Relaxed surfaces of BeZnSeS (R3m)

Miller indices refer to the conventional cell with roughly a = 3.7 Å, c = 18.3 Å. A slab's termination, or an adsorbate's site, needn't be the most stable one. Unless it was free, the lattice is the bulk crystal's, which may come from another functional.

A (11-20) slab (7 Be, 7 S, 7 Se and 7 Zn atoms), relaxed in r2SCAN+rVV10:
28
Lattice="6.4398 0 0 -2.1503 6.0761 0 0 0 25.1037" pbc="T T F"
S 2.337 5.413 6.775
Se -0.068 2.257 6.915
Zn 2.022 3.265 7.349
Be 6.204 0.157 7.416
Zn 1.243 6.075 8.705
S 3.444 2.302 8.825
Be -1.029 2.99 8.794
Se -1.059 5.263 8.856
Se -0.001 2.234 10.696
Zn 2.297 3.037 10.704
S 2.346 5.351 10.656
Be -2.121 6.041 10.715
S 3.442 2.299 12.552
Be -1.035 2.998 12.552
Se -1.077 5.265 12.552
Zn 1.224 6.066 12.552
Se -0.001 2.234 14.408
Zn 2.297 3.037 14.4
S 2.346 5.351 14.448
Be -2.121 6.041 14.389
Se -1.059 5.263 16.248
S 3.444 2.302 16.278
Be -1.029 2.99 16.31
Zn 1.243 6.075 16.399
Be 6.204 0.157 17.688
Zn 2.022 3.265 17.754
Se -0.068 2.257 18.188
S 2.337 5.413 18.328

A (01-18) slab (7 Be, 7 S, 7 Se and 7 Zn atoms), relaxed in r2SCAN+rVV10 with the first 12 atoms held:
28
Lattice="3.7212 0 0 0 10.5219 0 0 0 25.282" pbc="T T F"
Be 1.861 7.879 10.717
Se 0 9.175 10.689
Zn 1.861 2.687 10.814
S 0 4.045 10.874
Se 1.861 6.543 12.548
Be 0 5.247 12.576
Zn 0 0.054 12.673
S 1.861 1.413 12.734
Be 1.861 2.615 14.435
Se 0 3.91 14.408
Zn 1.861 7.944 14.532
S 0 9.302 14.593
Se 0 3.884 6.916
S 0 9.476 6.974
Be 1.861 2.912 7.481
Zn 1.861 8.358 7.497
Be 0 10.486 8.789
Se 1.861 1.245 8.862
Zn 0 5.285 8.901
S 1.861 6.668 8.994
Se 1.861 1.264 16.232
Be 0 10.5 16.325
Zn 0 5.257 16.517
S 1.861 6.649 16.467
Be 1.861 8.265 17.695
Zn 1.861 2.964 17.896
Se 0 9.285 18.193
S 0 4.052 18.485
